Relaxed point defects in La3TaO7 (Cmcm)

Each is one defect in a periodic cell, named by the atoms that it adds and removes. Nearby atoms may have rearranged, and its site needn't be the most stable one. Unless it was free, the lattice is the bulk crystal's, which may come from another functional.

One O vacancy (La18O41Ta6, charge +2), relaxed in r2SCAN:
65
Lattice="5.5993 -3.7894 7.778 -5.5993 -3.7894 7.778 0 -7.5788 -7.778" pbc="T T T"
La -0.127 -7.836 -3.938
O 1.419 -7.59 -2.114
La 2.468 -9.732 -1.964
O -0.017 -3.324 -1.977
La -2.615 -9.883 -1.942
O -1.507 -7.834 -1.884
O 3.891 -8.502 -0.387
O -1.309 -5.24 -0.257
O 1.489 -5.112 -0.284
La 0.067 -7.433 -0.059
Ta -0.038 -11.354 -0.012
Ta 0.019 -3.772 -0.009
La 0.045 -0.125 0.012
O 1.265 -9.867 0.197
O -1.585 -10.166 0.299
O 4.074 -11.24 1.837
La -3.057 -9.008 1.846
La 2.994 -9.166 1.856
O -1.333 -7.418 1.882
O 1.569 -7.334 1.937
La -2.467 -5.368 1.897
La 2.599 -5.247 1.931
O 0.02 -4.267 1.928
O 0.032 -11.806 1.954
O -4.19 -11.07 2.089
O 1.407 -9.883 3.634
O 4.37 -6 3.634
O -1.428 -2.419 3.63
O 1.331 -2.367 3.621
O -1.409 -9.912 3.667
O -3.859 -7.363 3.714
Ta 0.018 -11.269 3.875
La 0.034 -7.598 3.875
Ta 5.437 -7.528 3.859
Ta -0.01 -3.832 3.885
O -1.403 -5.24 4.102
O 1.414 -5.17 4.144
O -1.402 -12.671 4.168
O 1.366 -12.739 4.151
O 4.404 -9.093 4.167
O -4.154 -4.084 5.701
O 0.109 -10.83 5.845
O -1.408 -7.788 5.827
La -3.017 -6.128 5.835
O -0.063 -3.325 5.825
La 2.58 -9.83 5.857
O 1.537 -7.744 5.887
La 3.009 -5.939 5.883
O 4.098 -3.845 5.925
La -2.359 -9.913 5.978
O 1.125 -12.988 7.531
O -1.355 -5.28 7.521
O 1.388 -5.162 7.547
Ta 0.004 -11.367 7.787
La -0.038 -7.458 7.796
O 4.176 -6.239 8.028
O -4.252 -6.09 8.024
O 1.647 -10.329 8.133
O -1.136 -9.712 8.065
O -0.204 -11.865 9.71
La 2.507 -5.397 9.724
La -2.553 -5.181 9.722
O 1.442 -7.516 9.805
O -1.508 -7.247 9.772
La -0.102 -7.244 11.731

One La vacancy (La17O42Ta6, charge -3), loosely relaxed in r2SCAN:
65
Lattice="5.5993 -3.7894 7.778 -5.5993 -3.7894 7.778 0 -7.5788 -7.778" pbc="T T T"
La 0 -7.617 -3.952
O -1.436 -7.791 -1.999
O 1.433 -7.786 -1.997
La -2.586 -9.832 -1.926
La 2.583 -9.822 -1.925
O 0 -3.315 -1.913
O -4.034 -8.553 -0.35
O 4.038 -8.557 -0.347
O -1.327 -5.434 -0.267
O 1.329 -5.431 -0.267
La -0.003 -7.557 -0.02
Ta 0 -3.916 -0.004
O -1.401 -9.977 0.259
O 1.404 -9.981 0.26
O -0.001 -11.825 1.944
La -3.087 -9.106 1.924
La 3.09 -9.112 1.925
O -1.485 -7.382 1.948
O 1.486 -7.387 1.946
La -2.54 -5.266 1.937
La 2.539 -5.274 1.938
O 0.004 -4.395 1.961
O -3.961 -11.157 2.196
O 3.965 -11.162 2.193
O -1.371 -9.876 3.621
O 1.373 -9.877 3.623
O -4.204 -6.209 3.606
O 4.204 -6.208 3.606
O -1.409 -2.494 3.61
O 1.412 -2.494 3.609
Ta 0 -11.296 3.873
Ta -5.599 -7.579 3.887
La -0.001 -7.577 3.887
Ta 0.001 -3.862 3.903
O -1.409 -12.667 4.165
O 1.41 -12.663 4.166
O -4.204 -8.953 4.17
O 4.207 -8.955 4.168
O -1.37 -5.28 4.152
O 1.372 -5.282 4.154
O -3.967 -3.998 5.583
O 3.961 -3.998 5.579
O -0.002 -10.763 5.814
La -2.537 -9.889 5.839
La 2.538 -9.887 5.841
O -1.487 -7.77 5.831
O 1.485 -7.773 5.826
La -3.09 -6.039 5.847
O 0.003 -3.332 5.832
La 3.089 -6.05 5.851
O -1.403 -5.179 7.516
O 1.402 -5.18 7.516
Ta 0.001 -11.242 7.779
La 0.006 -7.603 7.799
Ta 0 -3.79 7.776
O -1.328 -9.727 8.042
O 1.329 -9.726 8.043
O -4.036 -6.602 8.12
O 4.035 -6.607 8.124
O 0.001 -11.846 9.687
La -2.584 -5.333 9.7
La 2.584 -5.338 9.701
O -1.434 -7.372 9.774
O 1.433 -7.37 9.776
La 0.006 -7.535 11.731

One Ta vacancy (La18O42Ta5, charge -5), loosely relaxed in r2SCAN:
65
Lattice="5.5993 -3.7894 7.778 -5.5993 -3.7894 7.778 0 -7.5788 -7.778" pbc="T T T"
La 0.004 -7.478 -3.885
O -1.458 -7.806 -1.999
O 1.463 -7.806 -1.996
La -2.498 -9.935 -1.907
La 2.501 -9.935 -1.91
O 0.004 -3.268 -1.888
O -3.975 -9.302 -0.298
O 3.981 -9.307 -0.298
O -1.301 -5.375 -0.287
O 1.304 -5.377 -0.284
Ta 0.002 -11.262 0.042
La 0.002 -7.577 -0.002
Ta 0.002 -3.893 -0.047
O -1.3 -9.78 0.279
O 1.306 -9.783 0.28
O -0.001 -11.886 1.884
La -3.141 -9 1.855
La 3.146 -8.998 1.856
La -2.498 -5.22 1.901
La 2.502 -5.222 1.902
O -4.126 -11.156 1.988
O 4.13 -11.156 1.989
O -1.459 -7.349 1.99
O 1.463 -7.35 1.993
O 0.003 -4.363 1.967
O -1.426 -9.992 3.505
O 1.431 -9.997 3.502
O -4.207 -6.181 3.627
O 4.217 -6.178 3.627
O -1.405 -2.422 3.553
O 1.402 -2.413 3.554
La -0.001 -7.687 3.876
Ta 0.002 -3.788 3.887
Ta 0.001 -11.319 3.953
O -1.389 -12.761 4.148
O 1.389 -12.764 4.147
O -1.4 -5.159 4.219
O 1.411 -5.151 4.221
O -4.169 -8.951 4.269
O 4.172 -8.946 4.269
O 0.003 -10.638 5.698
O -1.469 -7.789 5.784
O 1.472 -7.788 5.782
La -3.071 -6.089 5.829
La 3.076 -6.09 5.828
O -4.154 -4.032 5.78
O 4.159 -4.032 5.781
O 0.001 -3.214 5.807
La -2.454 -9.945 5.919
La 2.46 -9.943 5.913
O -1.549 -4.866 7.432
O 1.55 -4.869 7.433
La 0.005 -14.666 7.712
La 0.005 -8.068 7.84
O -1.618 -9.639 8.071
O 1.625 -9.639 8.068
O -4.045 -6.503 8.12
O 4.051 -6.501 8.12
La -2.524 -5.277 9.722
La 2.526 -5.277 9.724
O -1.442 -7.333 9.772
O 1.445 -7.334 9.772
O 0.002 -12.093 9.852
Ta 0.003 -11.415 11.598
La 0.003 -7.583 11.663

One Ta vacancy (La18O42Ta5, charge -4, atomic moments summing to 0.9 μB), loosely relaxed in r2SCAN:
65
Lattice="5.5993 -3.7894 7.778 -5.5993 -3.7894 7.778 0 -7.5788 -7.778" pbc="T T T"
La 0.004 -7.482 -3.894
O -1.457 -7.811 -2.001
O 1.462 -7.811 -1.998
La -2.489 -9.936 -1.932
La 2.492 -9.938 -1.933
O 0.004 -3.264 -1.888
O -3.973 -9.285 -0.292
O 3.979 -9.287 -0.293
O -1.298 -5.372 -0.284
O 1.303 -5.372 -0.284
Ta 0.002 -11.285 0.037
La 0.003 -7.578 -0.002
Ta 0.002 -3.87 -0.041
O -1.299 -9.784 0.279
O 1.303 -9.786 0.28
O 0 -11.891 1.884
La -3.137 -8.995 1.88
La 3.141 -8.995 1.88
La -2.488 -5.217 1.928
La 2.492 -5.219 1.927
O -4.124 -11.152 1.978
O 4.129 -11.154 1.979
O -1.459 -7.344 1.993
O 1.464 -7.345 1.996
O 0.003 -4.363 1.968
O -1.424 -9.991 3.505
O 1.432 -9.996 3.504
O -1.406 -2.422 3.549
O -4.205 -6.184 3.622
O 4.214 -6.18 3.621
O 1.402 -2.413 3.552
La 0 -7.688 3.883
Ta 0.002 -3.788 3.887
Ta 0.002 -11.32 3.953
O -1.391 -12.759 4.153
O 1.392 -12.762 4.153
O -1.401 -5.157 4.223
O 1.413 -5.148 4.225
O -4.169 -8.953 4.267
O 4.171 -8.947 4.268
O 0.003 -10.634 5.698
O -1.47 -7.793 5.793
O 1.473 -7.792 5.791
La -3.073 -6.091 5.824
La 3.078 -6.092 5.822
O -4.152 -4.024 5.787
O 4.157 -4.025 5.786
O 0.001 -3.213 5.806
La -2.459 -9.951 5.89
La 2.464 -9.951 5.891
O -1.548 -4.869 7.431
O 1.55 -4.871 7.432
La 0.002 -14.685 7.717
La 0.004 -8.044 7.833
O -1.621 -9.656 8.063
O 1.626 -9.655 8.064
O -4.047 -6.499 8.12
O 4.052 -6.498 8.12
La -2.521 -5.275 9.728
La 2.524 -5.275 9.729
O -1.443 -7.342 9.766
O 1.447 -7.342 9.766
O 0.002 -12.098 9.852
Ta 0.003 -11.417 11.598
La 0.003 -7.584 11.663

One interstitial O atom (La18O43Ta6, charge -2), loosely relaxed in r2SCAN:
67
Lattice="5.5993 -3.7894 7.778 -5.5993 -3.7894 7.778 0 -7.5788 -7.778" pbc="T T T"
La -0.027 -7.432 -3.891
La -2.537 -9.816 -1.965
La 2.471 -9.811 -1.966
O -1.501 -7.739 -1.993
O 1.437 -7.736 -1.98
O -0.033 -3.433 -1.956
O -4.281 -8.941 -0.197
O 4.225 -8.94 -0.196
O -1.407 -5.344 -0.225
O 1.347 -5.334 -0.221
La -0.035 -7.478 -0.013
Ta -0.036 -3.871 -0.043
O 1.348 -9.972 0.185
O -1.385 -9.93 0.174
O -0.058 -11.819 1.947
O -4.187 -11.221 1.94
O 4.134 -11.228 1.935
O -4.48 -7.528 1.949
O 4.417 -7.509 1.947
O -1.448 -7.414 1.949
La -2.785 -5.51 1.938
La 2.725 -5.52 1.933
O -0.032 -4.303 1.938
La -2.897 -9.263 1.953
La 2.848 -9.262 1.951
O 1.38 -7.426 1.952
O -1.434 -2.411 3.636
O 1.359 -2.403 3.639
O 1.394 -10.099 3.683
O -1.408 -10.037 3.699
Ta -0.034 -3.817 3.817
La -0.043 -7.353 3.898
O -4.329 -5.929 3.852
O 4.257 -5.933 3.862
Ta -0.033 -11.436 3.996
O -1.434 -12.853 4.131
O 1.345 -12.88 4.124
O -4.288 -8.959 4.096
O 4.231 -8.963 4.086
O -1.432 -5.227 4.116
O 1.365 -5.226 4.114
La -2.578 -9.783 5.799
La 2.513 -9.79 5.8
O -1.517 -7.688 5.771
O 1.445 -7.703 5.755
O -0.032 -3.384 5.811
O -0.019 -11.017 5.883
La -3.151 -6.021 5.881
La 3.069 -6.023 5.88
O -4.158 -3.904 5.93
O 4.089 -3.905 5.937
O -1.464 -5.173 7.535
O 1.364 -5.202 7.543
La -0.031 -7.573 7.72
La -0.024 -14.869 7.765
O -1.341 -9.711 7.805
O 1.279 -9.706 7.819
Ta -0.038 -3.821 7.786
Ta -0.029 -11.27 8.009
O -4.208 -6.323 8.046
O 4.117 -6.344 8.049
O -1.483 -7.424 9.716
O 1.411 -7.423 9.718
La -2.622 -5.412 9.73
La 2.542 -5.408 9.733
Ta -0.033 -11.284 11.445
La -0.033 -7.554 11.718

One interstitial La atom (La19O42Ta6, charge +3), loosely relaxed in r2SCAN:
67
Lattice="5.5993 -3.7894 7.778 -5.5993 -3.7894 7.778 0 -7.5788 -7.778" pbc="T T T"
La 0.001 -7.651 -3.882
Ta 0 -4.123 -3.764
O -0.001 -3.346 -1.975
La -2.493 -9.853 -1.936
La 2.489 -9.85 -1.935
O -1.492 -7.768 -1.903
O 1.491 -7.766 -1.903
O -4.233 -9.235 -0.287
O 4.233 -9.233 -0.288
O -1.387 -5.164 -0.248
O 1.39 -5.16 -0.248
La 0.001 -7.539 -0.01
Ta 0 -3.753 -0.008
La -0.002 -0.09 0.04
Ta 0 -11.171 0.055
O -1.38 -9.83 0.293
O 1.38 -9.831 0.295
O -0.001 -11.817 1.947
O -4.116 -11.177 1.947
O 4.113 -11.177 1.947
La -3.078 -9.03 1.952
La 3.078 -9.027 1.952
O -1.436 -7.346 1.97
O 1.434 -7.346 1.97
La -2.33 -5.261 1.965
La 2.329 -5.263 1.964
O 0 -4.228 1.95
O -4.15 -6.497 3.536
O 4.149 -6.496 3.536
O -1.398 -2.371 3.613
O 1.399 -2.374 3.614
O -1.367 -9.824 3.667
O 1.368 -9.825 3.667
Ta 0 -11.193 3.832
La 0 -7.617 3.881
Ta -0.001 -3.739 3.945
O -1.408 -12.631 4.165
O 1.407 -12.632 4.165
O -4.222 -9.214 4.189
O 4.221 -9.215 4.186
O -1.389 -5.136 4.178
O 1.387 -5.139 4.178
La -3.125 -6.011 5.743
La 3.126 -6.008 5.745
O -4.156 -3.942 5.747
O 4.154 -3.939 5.747
O 0.001 -10.915 5.844
La -2.525 -9.836 5.907
La 2.525 -9.835 5.906
O -1.483 -7.693 5.882
O 1.486 -7.693 5.881
O -0.001 -3.188 5.854
La 0.004 -6.933 7.534
O -1.409 -5.019 7.471
O 1.409 -5.018 7.47
Ta 0.002 -11.697 7.621
O -4.213 -6.147 7.996
O 4.212 -6.148 7.997
O -1.455 -10.313 8.12
O 1.457 -10.313 8.12
O 0 -11.99 9.724
La -0.001 -9.363 9.704
O -1.448 -7.43 9.694
O 1.446 -7.432 9.696
La -2.593 -5.295 9.712
La 2.59 -5.298 9.71
La 0 -6.964 11.869

One interstitial Ta atom (La18O42Ta7, charge +5), loosely relaxed in r2SCAN:
67
Lattice="5.5993 -3.7894 7.778 -5.5993 -3.7894 7.778 0 -7.5788 -7.778" pbc="T T T"
La 0.002 -7.715 -3.891
Ta 0.001 -4.046 -3.784
O -1.478 -7.747 -1.959
O 1.475 -7.746 -1.958
O 0 -3.255 -2.005
La -2.479 -9.839 -1.93
La 2.477 -9.836 -1.931
O -4.173 -9.028 -0.263
O 4.156 -9.004 -0.268
O -1.386 -5.173 -0.286
O 1.39 -5.169 -0.286
Ta -0.002 -11.249 0.046
La 0.001 -7.56 -0.047
Ta 0 -3.786 -0.029
La 0.002 -0.185 0.077
O -1.375 -9.888 0.277
O 1.373 -9.89 0.277
O -1.463 -7.367 1.932
O 1.465 -7.364 1.931
La -2.341 -5.272 1.944
La 2.345 -5.272 1.943
O 0.002 -4.233 1.925
O -0.001 -11.846 1.959
O -4.071 -11.24 1.957
O 4.07 -11.241 1.955
La -3.015 -9.111 1.955
La 3.013 -9.108 1.951
O -4.316 -6.22 3.386
O 4.32 -6.21 3.391
O -1.398 -2.393 3.609
O 1.399 -2.395 3.609
O -1.369 -9.872 3.674
O 1.371 -9.874 3.672
Ta 0 -11.252 3.848
La 0.002 -7.641 3.844
Ta 0 -3.786 3.938
O -1.399 -12.683 4.173
O 1.398 -12.687 4.17
O -4.164 -9.028 4.186
O 4.162 -9.027 4.183
O -1.393 -5.168 4.156
O 1.392 -5.17 4.156
La -3.104 -5.995 5.745
La 3.105 -5.996 5.747
O -1.499 -7.708 5.824
O 1.5 -7.708 5.827
O -0.001 -3.248 5.847
O 0.005 -10.855 5.882
La -2.52 -9.837 5.899
La 2.523 -9.832 5.896
O -4.15 -3.928 5.86
O 4.147 -3.926 5.867
La -0.001 -7.053 7.482
O -1.413 -5.108 7.499
O 1.409 -5.108 7.499
Ta 0.001 -11.611 7.667
O -4.204 -6.166 8.005
O 4.204 -6.168 8.005
O -1.275 -9.995 8.28
O 1.283 -10.012 8.287
O -0.007 -11.831 9.733
Ta -0.003 -9.38 9.726
O 1.227 -7.758 9.719
O -1.23 -7.75 9.722
La -2.585 -5.365 9.725
La 2.585 -5.37 9.72
La -0.005 -7.064 11.959

One interstitial Ta atom (La18O42Ta7, charge +4, atomic moments summing to 0.7 μB), loosely relaxed in r2SCAN:
67
Lattice="5.5993 -3.7894 7.778 -5.5993 -3.7894 7.778 0 -7.5788 -7.778" pbc="T T T"
La 0.001 -7.716 -3.894
Ta 0.001 -3.988 -3.787
O -1.473 -7.75 -1.956
O 1.471 -7.749 -1.956
O -0.001 -3.236 -1.996
La -2.497 -9.833 -1.935
La 2.494 -9.832 -1.933
O -4.18 -8.998 -0.253
O 4.164 -8.976 -0.258
O -1.381 -5.172 -0.292
O 1.384 -5.169 -0.294
Ta -0.002 -11.287 0.032
La 0.001 -7.587 -0.034
Ta 0 -3.783 -0.029
La 0.004 -0.187 0.072
O -1.378 -9.909 0.269
O 1.374 -9.909 0.27
O -1.464 -7.38 1.928
O 1.466 -7.378 1.928
La -2.345 -5.275 1.944
La 2.345 -5.274 1.939
O 0.001 -4.233 1.928
O -0.002 -11.855 1.955
O -4.075 -11.239 1.961
O 4.075 -11.24 1.957
La -3.006 -9.125 1.954
La 3.006 -9.124 1.953
O -4.274 -6.174 3.435
O 4.278 -6.162 3.437
O -1.397 -2.385 3.614
O 1.398 -2.387 3.615
O -1.371 -9.896 3.667
O 1.372 -9.896 3.665
Ta 0 -11.287 3.849
La 0.001 -7.655 3.846
Ta 0 -3.78 3.936
O -1.392 -12.708 4.17
O 1.393 -12.709 4.168
O -4.18 -9.004 4.171
O 4.176 -9 4.17
O -1.392 -5.158 4.16
O 1.392 -5.158 4.158
O -1.493 -7.722 5.797
O 1.494 -7.721 5.798
La -3.08 -5.995 5.75
La 3.079 -5.994 5.753
O -0.002 -3.253 5.847
O 0.003 -10.844 5.87
La -2.529 -9.827 5.898
La 2.53 -9.823 5.896
O -4.142 -3.935 5.888
O 4.143 -3.932 5.893
O -1.399 -5.139 7.505
O 1.397 -5.137 7.505
La 0 -7.177 7.555
Ta 0.001 -11.559 7.667
O -4.2 -6.175 8.013
O 4.2 -6.176 8.013
O 1.323 -9.966 8.234
O -1.314 -9.95 8.227
O -0.007 -11.733 9.729
Ta -0.001 -9.392 9.724
O -1.285 -7.692 9.733
O 1.284 -7.698 9.732
La -2.567 -5.39 9.723
La 2.566 -5.395 9.72
La 0 -7.163 11.906

O in place of one La atom (La17O43Ta6, charge +1), loosely relaxed in r2SCAN:
66
Lattice="5.5993 -3.7894 7.778 -5.5993 -3.7894 7.778 0 -7.5788 -7.778" pbc="T T T"
La 0.059 -7.849 -3.932
O 1.518 -7.959 -1.984
La 2.606 -9.895 -1.91
La -2.604 -9.744 -1.911
O -1.405 -7.672 -1.905
O 0.174 -3.261 -1.924
O 4.01 -8.625 -0.343
O 1.073 -5.565 -0.335
O -1.754 -4.486 -0.344
Ta 0.138 -3.97 -0.073
La 0.049 -7.891 0.023
O -1.39 -10.05 0.248
O 1.418 -10.005 0.247
O -1.535 -7.435 1.799
O 0.026 -11.877 1.928
La -3.181 -9.177 1.892
La 3.09 -9.089 1.948
La -2.567 -5.331 1.885
La 2.566 -5.263 1.944
O -0.097 -4.283 1.888
O 1.486 -7.38 1.958
O -4.028 -11.249 2.092
O 3.883 -11.119 2.463
O -1.485 -10.005 3.586
O 1.286 -9.875 3.613
O -4.157 -6.201 3.566
O 1.422 -2.482 3.607
O -1.379 -2.441 3.625
O 4.328 -5.888 3.724
La -0.081 -7.63 3.832
Ta -0.029 -11.332 3.868
Ta -0.019 -3.867 3.887
O -4.385 -9.032 4.124
O -1.316 -5.328 4.081
O 1.446 -5.206 4.143
O -1.336 -12.853 4.189
O 1.433 -12.642 4.17
O 3.925 -8.461 4.267
O -3.889 -3.963 5.492
La 3.046 -6.328 5.743
O -0.066 -10.791 5.793
La -2.583 -9.911 5.812
La 2.47 -9.853 5.803
O -1.576 -7.817 5.752
O 1.318 -7.778 5.764
La -3.033 -6.014 5.838
O -0.005 -3.347 5.816
O 4.413 -4.149 6.286
O 1.494 -12.384 7.449
O -1.327 -5.284 7.506
O 1.483 -5.197 7.468
O 5.01 -4.495 7.495
Ta 0.02 -3.886 7.745
Ta -0.055 -11.26 7.753
La -0.049 -7.637 7.755
O 4.462 -5.725 7.928
O -1.428 -9.742 8.001
O 1.28 -9.743 8
O -3.873 -6.732 8.119
O -0.098 -11.77 9.703
La -2.536 -5.355 9.693
La 2.547 -5.265 9.747
O -1.413 -7.385 9.775
O 1.492 -7.331 9.756
La 0.095 -7.511 11.638
Ta 0.023 -11.307 11.654

O in place of one La atom (La17O43Ta6, charge -1), loosely relaxed in r2SCAN:
66
Lattice="5.5993 -3.7894 7.778 -5.5993 -3.7894 7.778 0 -7.5788 -7.778" pbc="T T T"
La -0.041 -7.566 -3.834
La -2.534 -9.927 -2.005
La 2.56 -9.796 -1.978
O -1.507 -7.803 -1.944
O 1.403 -7.761 -1.872
O -0.08 -3.232 -1.935
O 4.21 -8.946 -0.304
O 1.541 -4.844 -0.28
O -1.354 -5.178 -0.231
Ta -0.053 -3.734 0.003
O -1.26 -9.989 0.064
O -4.207 -9.282 0.121
La -0.127 -7.856 0.097
O 1.476 -10.064 0.291
O -3.665 -9.552 1.457
O -4.103 -10.894 1.843
La 3.078 -9.162 1.943
O 1.519 -7.436 1.885
La 2.519 -5.326 1.947
O -0.026 -4.197 1.942
O -0.004 -11.847 1.958
O 4.168 -11.215 1.959
O -1.319 -7.38 2.019
La -2.583 -5.524 1.998
O 1.474 -10.105 3.63
O 4.19 -6.049 3.627
O 1.376 -2.205 3.583
O -4.249 -6.167 3.689
O -1.306 -2.184 3.675
La -0.045 -7.925 3.831
Ta 5.581 -7.593 3.895
Ta -0.002 -3.713 3.869
O 1.422 -13.021 4.032
Ta 0.103 -11.52 3.959
O -1.194 -10.078 4.009
O -1.356 -12.856 4.127
O 1.389 -5.101 4.076
O 4.07 -8.866 4.19
O -1.571 -4.825 4.232
O -4.414 -9.017 4.282
O -1.495 -7.703 5.742
La 2.998 -6.062 5.747
La -2.717 -9.746 5.799
O 1.409 -7.812 5.82
O -4.214 -3.96 5.834
O 4.069 -3.986 5.809
O 0.179 -3.337 5.816
O 0.472 -11.328 5.925
La 2.578 -9.83 5.883
La -3.115 -6.031 5.89
O 1.366 -5.319 7.515
O -1.396 -5.202 7.506
La -0.025 -7.488 7.726
La 5.494 -3.895 7.713
Ta 0.053 -3.822 7.767
Ta -0.038 -11.324 7.85
O -1.314 -9.895 7.861
O 4.16 -6.11 7.986
O 1.438 -10.057 8.065
O -4.318 -5.956 8.083
O -0.259 -11.734 9.743
O 1.459 -7.481 9.654
O -1.534 -7.333 9.66
La 2.573 -5.417 9.698
La -2.508 -5.221 9.709
La -0.021 -7.651 11.606

O in place of one La atom (La17O43Ta6, charge -3), loosely relaxed in r2SCAN:
66
Lattice="5.5993 -3.7894 7.778 -5.5993 -3.7894 7.778 0 -7.5788 -7.778" pbc="T T T"
La -0.01 -7.613 -3.926
Ta 0.012 -3.822 -3.852
O -1.398 -7.813 -1.952
O 1.471 -7.774 -1.958
La -2.515 -9.838 -1.885
La 2.597 -9.765 -1.853
O -0.079 -3.331 -1.896
O -3.979 -8.512 -0.353
O 4.076 -8.555 -0.285
O -1.317 -5.453 -0.23
O 1.354 -5.392 -0.232
Ta 0.016 -11.369 0.034
La 0.013 -7.545 0.022
Ta 0.002 -3.912 0.032
O 1.463 -10.034 0.305
O -1.336 -9.936 0.294
La -3.055 -9.122 1.936
O 1.453 -7.398 1.935
O 0.011 -11.837 1.973
La 3.145 -9.059 2.024
O -1.505 -7.364 2
La 2.562 -5.297 2.017
La -2.547 -5.243 1.953
O 0 -4.389 1.985
O 4.026 -11.135 2.151
O -3.907 -11.161 2.281
O 3.95 -6.64 3.54
O -1.328 -9.859 3.649
O -1.388 -2.465 3.629
O 1.417 -2.533 3.626
O 1.429 -9.886 3.656
O -4.385 -6.087 3.655
Ta 0.025 -11.261 3.9
La -0.001 -7.551 3.91
Ta -0.002 -3.858 3.928
O -1.363 -12.655 4.215
O 1.435 -12.668 4.179
O 4.395 -9.187 4.201
O -4.071 -8.83 4.217
O 1.266 -5.375 4.165
O -1.437 -5.241 4.168
O 3.506 -4.062 4.797
O -3.928 -3.965 5.617
O 0.025 -10.753 5.84
La -3.121 -6.03 5.848
La -2.511 -9.859 5.88
La 2.577 -9.932 5.889
O 1.531 -7.806 5.851
O -1.464 -7.737 5.877
La 3.042 -6.091 5.871
O 0.025 -3.328 5.859
O 4.338 -3.952 6.048
O 1.388 -5.213 7.512
O -1.427 -5.134 7.543
Ta 0.033 -11.239 7.816
La 0.013 -7.601 7.838
O -1.309 -9.739 8.083
O 1.344 -9.706 8.081
O -4.081 -6.538 8.114
O 4.005 -6.636 8.152
O 0.106 -11.872 9.706
La -2.586 -5.36 9.732
La 2.631 -5.273 9.677
O -1.405 -7.385 9.768
O 1.465 -7.31 9.803
La 0.117 -7.303 11.743

O in place of one La atom (La17O43Ta6, charge -2, atomic moments summing to 0.9 μB), loosely relaxed in r2SCAN:
66
Lattice="5.5993 -3.7894 7.778 -5.5993 -3.7894 7.778 0 -7.5788 -7.778" pbc="T T T"
Ta -0.009 -3.849 -3.871
La -0.025 -7.569 -3.756
O -1.427 -7.675 -1.977
La 2.603 -9.809 -1.938
O -0.097 -3.254 -1.913
La -2.589 -9.786 -1.8
O 1.49 -7.794 -1.834
O -1.494 -5.133 -0.237
O 1.32 -5.094 -0.233
O -0.861 -9.792 0.002
La -0.122 -7.428 0.035
Ta -0.095 -3.743 0.011
O 1.864 -10.54 0.379
O -3.322 -10.791 0.852
O 1.502 -7.495 1.837
La 3.113 -9.16 1.944
La 2.519 -5.37 1.925
O -0.027 -11.883 1.961
O -4.101 -10.856 1.95
O -1.347 -7.25 1.977
La -2.667 -5.453 2.007
O -0.128 -4.168 1.96
O 4.258 -11.238 2.065
O 1.35 -9.937 3.608
O 4.173 -6.104 3.631
O 1.438 -2.355 3.598
O -1.38 -9.996 3.696
O -4.272 -6.146 3.738
La -0.057 -7.807 3.774
O -1.289 -2.243 3.846
Ta -0.037 -11.365 3.914
Ta -0.011 -3.772 3.903
O 1.287 -5.318 4.001
O -1.338 -12.871 4.143
O 1.507 -12.605 4.23
O 4.088 -8.91 4.173
O -1.553 -4.93 4.248
O -4.392 -9.03 4.332
O -0.147 -10.841 5.839
La -2.571 -9.786 5.8
O 1.406 -7.846 5.768
O -1.515 -7.707 5.819
La 2.926 -6.11 5.768
O 4.057 -4.043 5.817
O 0.406 -3.507 5.829
La 2.405 -9.939 5.876
La -3.079 -5.978 5.889
O -4.247 -3.911 5.856
O 1.644 -12.151 7.25
O -1.178 -12.917 7.545
O -1.427 -5.056 7.492
O 1.298 -5.539 7.582
La 5.423 -3.926 7.729
Ta 0.017 -11.333 7.824
La 0.016 -7.57 7.759
Ta 0.128 -3.847 7.772
O -1.525 -10.04 8.006
O 4.147 -6.065 8.015
O 1.183 -9.69 8.074
O -4.296 -6.076 8.082
O -0.094 -11.772 9.747
O -1.52 -7.368 9.665
La -2.483 -5.288 9.75
La 2.516 -5.307 9.768
O 1.473 -7.37 9.877
La -0.058 -7.72 11.651

O in place of one Ta atom (La18O43Ta5, charge -1), loosely relaxed in r2SCAN:
66
Lattice="5.5993 -3.7894 7.778 -5.5993 -3.7894 7.778 0 -7.5788 -7.778" pbc="T T T"
La 0.065 -7.33 -3.838
La -2.49 -9.842 -2.028
O 1.52 -7.811 -1.95
O -1.458 -7.744 -1.961
La 2.501 -9.938 -1.897
O 0.049 -3.282 -1.933
O -4.102 -8.622 -0.283
O 1.192 -5.358 -0.278
O -1.594 -5.011 -0.272
O 4.032 -9.532 -0.217
La 5.449 -11.361 0.027
Ta -0.03 -11.345 0.029
La 0.033 -7.6 0.007
Ta -0.002 -3.82 -0.009
O -1.565 -10.076 0.244
O 1.173 -9.78 0.253
La 3.131 -9.066 1.848
O 0.034 -11.904 1.888
O -4.162 -11.128 1.892
O -1.441 -7.367 1.928
La 2.525 -5.231 1.914
O -0.038 -4.325 1.939
O 1.502 -7.354 1.958
La -2.468 -5.229 2.033
O 4.127 -11.228 2.112
La -3.067 -9.054 2.062
O -1.481 -10.111 3.49
O 1.472 -10.058 3.49
O -4.144 -6.262 3.554
O 4.2 -6.234 3.597
O -1.591 -2.665 3.551
O 1.334 -2.416 3.569
Ta 0.005 -11.326 3.927
La 0.022 -7.435 3.907
Ta 0.005 -3.789 3.894
O -1.355 -12.817 4.163
O 1.382 -12.813 4.161
O 4.197 -8.979 4.235
O -1.359 -5.32 4.154
O 1.361 -5.215 4.192
O -4.193 -9.024 4.252
O 0.025 -10.632 5.666
La 2.49 -9.843 5.736
O -1.519 -7.76 5.703
O 4.148 -4.06 5.699
O -0.108 -3.279 5.796
La -2.428 -9.909 5.935
O 1.424 -7.774 5.877
La 3.081 -6.097 5.86
La -3.054 -6.04 5.852
O -4.111 -3.926 5.929
O 1.577 -4.859 7.416
O -1.309 -5.292 7.502
La -0.174 -7.629 7.792
O 0.705 -11.357 7.896
O -1.55 -9.465 8.022
O 4.3 -6.064 8.039
O 1.481 -10.249 8.131
O -4.057 -6.417 8.097
O 1.443 -7.417 9.611
La 2.521 -5.296 9.711
La -2.532 -5.236 9.738
O -1.472 -7.294 9.848
O -0.007 -12.167 9.893
Ta 0.004 -11.327 11.653
La -0.013 -7.393 11.696
